Relaxed surfaces of Ca2Al2O5 (Ima2)

Miller indices refer to the conventional cell with roughly a = 14.5 Å, b = 5.4 Å, c = 5.2 Å. A slab's termination, or an adsorbate's site, needn't be the most stable one. Unless it was free, the lattice is the bulk crystal's, which may come from another functional.

A (110) slab (24 Al, 24 Ca and 60 O atoms), relaxed in r2SCAN with the first 46 atoms held:
108
Lattice="8.1107 0 0 -3.3698 9.898 0 0 0 30.1947" pbc="T T F"
O 3.73 1.171 12.139
Ca 2.364 3.583 12.149
O 2.045 6.12 12.139
Ca 0.679 8.532 12.149
Al 1.806 0.596 12.568
Al 0.121 5.545 12.568
Ca -0.458 2.622 12.987
O 6.356 4.827 12.998
Ca -2.143 7.571 12.987
O 4.671 9.776 12.998
O 1.697 1.945 13.874
O 0.862 4.423 13.897
O 0.012 6.894 13.874
O -0.822 9.372 13.897
O 3.585 3.883 14.098
O 1.9 8.832 14.098
Al 5.099 4.75 14.209
Al 3.414 9.699 14.209
Ca 4.018 1.384 14.43
Ca 2.333 6.333 14.43
O 6.329 1.504 14.524
O 4.644 6.453 14.524
Al 1.864 3.377 15.097
Al 0.179 8.326 15.097
O 5.895 4.117 15.671
O 4.21 9.066 15.671
Ca 1.372 0.484 15.764
Ca -0.313 5.433 15.764
Al 6.573 2.491 15.985
Al 4.888 7.44 15.985
O 0.191 2.728 16.096
O -1.494 7.677 16.096
O 2.87 2.345 16.321
O 2.019 4.816 16.298
O 1.185 7.294 16.321
O 0.334 9.765 16.298
O 5.53 1.784 17.197
Ca 4.164 4.195 17.208
O 3.845 6.733 17.197
Ca 2.479 9.144 17.208
Al 3.606 1.209 17.626
Al 1.921 6.158 17.626
Ca 1.342 3.235 18.045
Ca -0.343 8.184 18.045
O 1.731 0.491 18.056
O 0.046 5.44 18.056
O 2.568 9.151 7.632
O 4.232 4.101 7.734
Ca 4.579 6.344 7.937
Ca 5.785 2.54 8.045
Al 4.115 9.625 8.12
O -2.839 8.583 8.727
O -0.289 1.235 8.778
O -0.968 3.767 9.037
O -1.739 6.257 8.974
O -0.108 8.43 9.026
Al 1.447 9.133 9.028
O 1.696 3.112 9.121
Al 3.152 4.029 9.088
O 4.504 0.979 9.345
Ca 0.355 5.571 9.274
Ca 2.151 0.75 9.375
O 2.781 5.783 9.372
Al 0.094 2.762 10.037
Al -1.556 7.722 9.971
O 2.346 8.453 10.421
O 4.093 3.482 10.527
Ca 5.965 4.846 10.736
Al 3.011 6.801 10.831
Al 4.753 1.859 10.897
Ca 4.238 9.719 10.915
O 6.468 1.972 11.131
O 4.713 7.086 11.088
O -1.534 9.159 11.2
O 1.034 1.679 11.253
O 0.24 4.184 11.292
O -0.583 6.715 11.283
O 4.318 0.043 18.923
O 3.481 2.566 18.889
O 2.71 5.089 18.968
O 1.855 7.495 18.972
O 5.406 4.579 19.081
O 3.846 9.395 19.091
Al 0.577 0.391 19.339
Al -1.194 5.396 19.327
Ca 4.187 7.024 19.281
Ca 5.857 1.977 19.461
O -1.662 7.104 19.709
O 0.08 2.069 19.751
Al 3.681 3.988 20.159
Al 1.863 8.903 20.228
O -0.415 4.743 20.797
Ca 1.573 6.004 20.823
Ca 3.36 1.221 20.93
O -2.014 9.704 20.875
Al 0.424 3.164 21.13
O 2.092 3.554 21.078
O 5.477 0.464 21.197
O 4.722 2.957 21.183
Al -1.269 8.091 21.159
O 0.447 8.142 21.169
O 4.032 5.445 21.432
O 3.197 7.989 21.45
Ca 7.373 0.367 22.079
Al 4.364 6.954 22.071
Ca 6.009 4.125 22.295
O -0.454 2.551 22.492
O -2.183 7.391 22.535

A (010) slab (16 Al, 16 Ca and 40 O atoms), relaxed in r2SCAN:
72
Lattice="5.228 0 0 0 14.3735 0 0 0 25.8028" pbc="T T F"
O 1.156 7.242 7.812
O 1.156 14.318 7.812
O 0.63 10.78 8.099
O 2.814 2.018 8.507
O 2.814 5.169 8.507
Al 2.258 10.78 8.544
Ca 5.172 1.574 8.573
Ca 5.172 5.613 8.573
Ca 5.189 8.833 8.853
Ca 5.189 12.727 8.853
Al 2.436 0.231 8.969
Al 2.436 6.956 8.969
O 2.862 9.257 9.053
O 2.862 12.303 9.053
Al 2.428 3.593 9.166
O 0.644 3.593 9.482
O 3.998 0.146 9.984
O 3.998 7.04 9.984
O 1.404 0.223 10.414
O 1.404 6.964 10.414
O 3.23 3.593 10.756
Al 4.992 3.593 11.058
O 0.134 9.211 11.216
O 0.134 12.349 11.216
Ca 2.625 8.748 11.352
Ca 2.625 12.812 11.352
Al 0.013 7.212 11.538
Al 0.013 14.348 11.538
Ca 2.624 1.607 11.753
O 0.055 2.055 11.824
O 0.055 5.132 11.824
Ca 2.624 5.58 11.753
Al 5.028 10.78 11.937
O 3.269 10.78 12.296
O 3.856 7.333 12.75
O 3.856 14.227 12.75
O 1.242 7.333 13.053
O 1.242 14.227 13.053
O 0.655 10.78 13.507
Al 2.414 10.78 13.866
Ca 0.01 1.607 14.05
O 2.669 2.055 13.978
O 2.669 5.132 13.978
Ca 0.01 5.58 14.05
Al 2.627 7.212 14.265
Al 2.627 14.348 14.265
Ca 0.011 8.748 14.45
Ca 0.011 12.812 14.45
O 2.748 9.211 14.587
O 2.748 12.349 14.587
Al 2.378 3.593 14.744
O 0.616 3.593 15.047
O 4.018 0.223 15.389
O 4.018 6.964 15.389
O 1.384 0.146 15.818
O 1.384 7.04 15.818
O 3.258 3.593 16.321
Al 5.042 3.593 16.637
O 0.248 9.257 16.749
O 0.248 12.303 16.749
Al 5.05 0.231 16.834
Al 5.05 6.956 16.834
Ca 2.575 8.833 16.95
Ca 2.575 12.727 16.95
Ca 2.558 1.574 17.23
Ca 2.558 5.613 17.23
O 0.2 2.018 17.296
O 0.2 5.169 17.296
Al 4.872 10.78 17.259
O 3.244 10.78 17.703
O 3.77 7.242 17.991
O 3.77 14.318 17.991

A (110) slab (12 Al, 12 Ca and 30 O atoms), relaxed in r2SCAN with the first 23 atoms held:
54
Lattice="5.228 0 0 2.614 7.6779 0 0 0 29.7758" pbc="T T F"
Ca 2.598 3.392 12.149
O 5.321 3.909 12.139
Al 5.246 1.902 12.568
Ca 2.598 0.411 12.987
O 2.707 7.573 12.998
O 1.319 2.242 13.897
O 3.933 2.233 13.874
O 2.707 4.645 14.098
Al 2.375 6.358 14.209
Ca 5.212 4.25 14.43
O 5.844 6.476 14.524
Al 2.632 2.853 15.097
O 3.23 6.907 15.671
Ca 5.212 1.455 15.764
Al 4.989 7.025 15.985
O 2.707 1.06 16.096
O 1.319 3.463 16.298
O 3.933 3.472 16.321
Ca 2.598 5.294 17.208
O 5.321 5.81 17.197
Al 5.246 3.803 17.626
Ca 2.598 2.313 18.045
O 5.321 1.797 18.056
Al 2.598 7.443 7.765
O 2.765 5.652 7.91
Ca 5.162 6.261 8.062
O 3.907 0.245 8.836
O 1.282 0.326 8.829
O 2.736 2.717 9.085
Al 2.39 4.407 9.123
Ca 5.178 2.332 9.41
O 5.835 4.561 9.398
Al 2.614 1.047 9.97
O 3.235 5.003 10.57
Ca 2.579 7.203 10.819
Al 4.989 5.105 10.926
O 5.317 6.809 11.001
O 1.298 1.564 11.195
O 3.938 1.562 11.228
O 3.938 4.13 18.893
O 6.544 4.142 18.893
O 2.745 6.619 19.033
Al 5 0.617 19.315
Ca 5.147 6.198 19.486
O 3.229 0.703 19.604
Al 2.608 4.641 20.136
O 0.628 1.109 20.823
O 2.675 3.013 20.998
Ca 5.182 3.47 20.996
Al 2.415 1.308 21.102
O 3.836 5.412 21.3
O 6.533 5.357 21.252
Ca 2.4 7.024 22.213
O 3.055 0.421 22.427

A (310) slab (12 Al, 12 Ca and 30 O atoms), relaxed in r2SCAN with the first 22 atoms held:
54
Lattice="5.228 0 0 2.614 10.833 0 0 0 25.7585" pbc="T T F"
O 5.321 1.574 10.778
Ca 2.598 1.123 11.028
O 3.933 9.912 11.078
O 6.547 9.93 11.095
Al 2.375 4.707 11.465
Ca 2.598 7.887 11.544
O 5.844 4.958 11.688
O 5.321 7.692 12.023
Al 0.018 0 12.095
O 2.707 3.141 12.167
O 3.23 5.875 12.501
Ca 5.212 2.946 12.645
Al 4.989 6.126 12.724
O 1.319 0.921 13.111
O 3.933 0.903 13.094
Ca 5.212 9.71 13.161
O 2.707 9.259 13.412
Al 2.632 2.022 13.887
O 5.321 5.618 14.363
Ca 2.598 5.166 14.613
O 1.319 3.122 14.663
O 3.933 3.141 14.68
O 2.545 6.032 7.309
Ca 2.423 3.989 7.851
O 0.682 0.882 8.062
Al 2.345 0.563 8.167
O 3.321 1.888 8.634
O 5.531 3.691 8.598
O 5.439 9.89 8.675
Al 2.628 6.742 8.829
Al 5.072 2.11 9.1
Ca 2.548 9.741 9.142
O 3.911 7.727 9.502
Ca 5.197 5.665 9.592
O 6.544 7.624 9.571
O 2.785 5.185 9.821
Al 5.243 8.773 10.312
Al 2.379 8.783 15.083
Ca 5.218 1.142 15.275
O 5.833 8.964 15.263
O 2.669 0.895 15.543
O 2.774 7.175 15.639
Al 5.233 3.948 15.85
Ca 5.206 6.919 16.242
O 3.241 9.876 16.178
Al 5.021 10.184 16.343
O 3.906 4.982 16.689
O 1.311 5.053 16.661
Ca 2.528 2.828 16.844
O 5.375 2.534 16.963
Al 2.627 6.067 17.191
O 5.546 9.866 17.934
O 2.564 7.237 18.392
Ca 2.426 9.346 18.353

A (211) slab (16 Al, 16 Ca and 40 O atoms), relaxed in r2SCAN with the first 26 atoms held:
72
Lattice="7.5189 0 0 -0.1244 8.1097 0 0 0 27.5959" pbc="T T F"
Al 3.637 3.394 11.292
O 3.698 7.099 11.639
Al 0.456 3.134 11.788
O -0.062 7.363 11.777
Ca 5.617 0.545 12.315
O 7.235 4.637 12.289
Ca 2.048 0.459 12.479
O 3.913 4.441 12.663
O 0.983 2.347 13.295
O 1.862 6.237 13.288
Al -0.012 6.363 13.368
Al 3.747 6.363 13.368
O 5.622 6.501 13.426
O 3.6 0.125 14.17
O 5.803 1.871 14.204
Ca 5.617 4.179 14.216
Ca 2.048 4.094 14.379
O 0.154 8.039 14.544
Al 0.002 1.653 14.622
O 0.063 5.358 14.968
Al 4.339 1.394 15.118
O 3.822 5.623 15.107
O 3.6 2.896 15.618
Ca 1.858 6.914 15.645
Ca 5.807 6.828 15.808
O 0.278 2.7 15.993
O 5.398 5.415 7.506
O 2.429 4.486 7.74
Ca 5.404 7.666 7.826
Ca 1.7 7.278 8.005
O 7.211 3.274 8.13
Al 6.904 4.892 8.183
O 0.041 0.531 8.285
O 3.779 1.011 8.395
Al 3.894 5.014 8.425
Ca 1.726 2.503 8.606
O 3.532 6.588 9.084
Ca 5.649 2.192 9.203
O 0.046 6.067 9.235
O 4.524 4.104 9.875
O 5.557 8.03 10.032
O 1.874 0.134 10.142
Al 3.745 0.086 10.055
Al 0.027 0.167 10.109
O 7.189 1.858 10.907
O 1.916 3.564 10.875
Ca 1.73 5.887 10.902
Ca 5.639 5.869 11.036
O 3.955 1.679 11.24
O 4.839 0.578 16.628
O 5.753 4.49 16.657
Al 0.119 4.673 16.681
Al 3.898 4.664 16.76
O 2.005 4.778 16.79
O 7.38 6.532 17.368
Ca 1.991 2.369 17.452
O 2.21 0.021 17.616
Ca 5.917 2.359 17.622
O 4.143 6.25 18.033
Al 3.797 7.973 18.009
O 3.882 3.587 18.325
O 0.209 3.899 18.441
Al 0.593 7.685 18.543
O 0.1 1.213 18.812
Ca 6.144 5.428 19.128
Ca 2.124 5.126 19.161
O 4.256 0.965 19.288
Al 4.01 2.593 19.784
Al 0.201 2.688 19.771
O 0.6 6.566 19.859
O 2.07 2.902 20.136
O 5.873 3.087 20.138

A (411) slab (16 Al, 16 Ca and 40 O atoms), relaxed in r2SCAN with the first 28 atoms held:
72
Lattice="7.5189 0 0 3.5107 10.3981 0 0 0 25.3632" pbc="T T F"
Al 3.388 8.241 11.025
Ca 5.368 5.214 11.082
O 1.738 2.612 11.229
Ca 1.799 5.081 11.209
Al 3.623 2.706 11.346
Al 7.382 2.706 11.346
Ca 5.493 0.366 11.449
O 5.497 2.818 11.445
Al 7.726 7.837 11.411
Ca 1.924 0.233 11.576
O 6.987 9.1 12.367
O 7.457 1.242 12.54
O 8.253 6.608 12.587
O 3.352 4.223 12.704
O 3.664 8.794 12.659
O 3.698 1.448 12.755
O 7.548 3.917 12.996
O 5.555 5.866 13.296
Al 7.272 5.526 13.622
Ca 1.733 2.499 13.679
Ca 5.683 2.366 13.806
O 9.132 10.295 13.826
Al 7.258 10.389 13.943
Al 11.017 10.389 13.943
O 1.862 0.103 14.042
Al 4.091 5.121 14.008
Ca 5.368 8.049 14.046
Ca 9.318 7.916 14.173
O 3.456 6.992 7.706
O 6.246 0.063 7.892
O 7.073 9.063 8.049
O 1.709 0.881 8.053
Ca 9.208 8.375 8.125
O 5.792 5.257 8.34
Ca 5.384 7.678 8.431
Al 3.236 0.228 8.545
O 9.013 5.457 8.699
Al 0.164 0.292 8.78
Al 3.283 5.72 8.849
Ca 1.624 2.949 8.988
Ca 5.528 2.856 8.96
Al 7.317 5.522 9.107
O 3.583 4.046 9.66
O 3.805 1.259 9.835
O 7.27 1.646 9.808
O 4.26 9.33 9.843
O 7.37 4.153 10.192
O 6.897 6.905 10.152
O 3.651 6.584 10.439
O 9.181 8.521 10.614
O 3.412 6.502 14.79
O 7.244 8.879 14.984
O 7.256 1.534 15.11
O 4.597 3.874 15.136
O 7.666 6.138 15.164
O 3.624 9.032 15.429
O 4.049 1.086 15.564
O 1.968 2.925 15.899
Al 3.689 2.69 16.19
Al 7.424 7.558 16.174
Al 3.324 7.364 16.422
Ca 5.495 10.007 16.523
Ca 9.544 10.385 16.528
Al 7.929 2.318 16.612
O 9.099 7.961 16.649
O 5.799 7.611 16.792
Ca 5.431 4.93 17.34
O 7.392 3.774 17.395
O 0.434 0.808 17.495
O 3.495 6.147 17.602
O 3.956 3.267 17.77
Ca 2.049 4.517 17.782
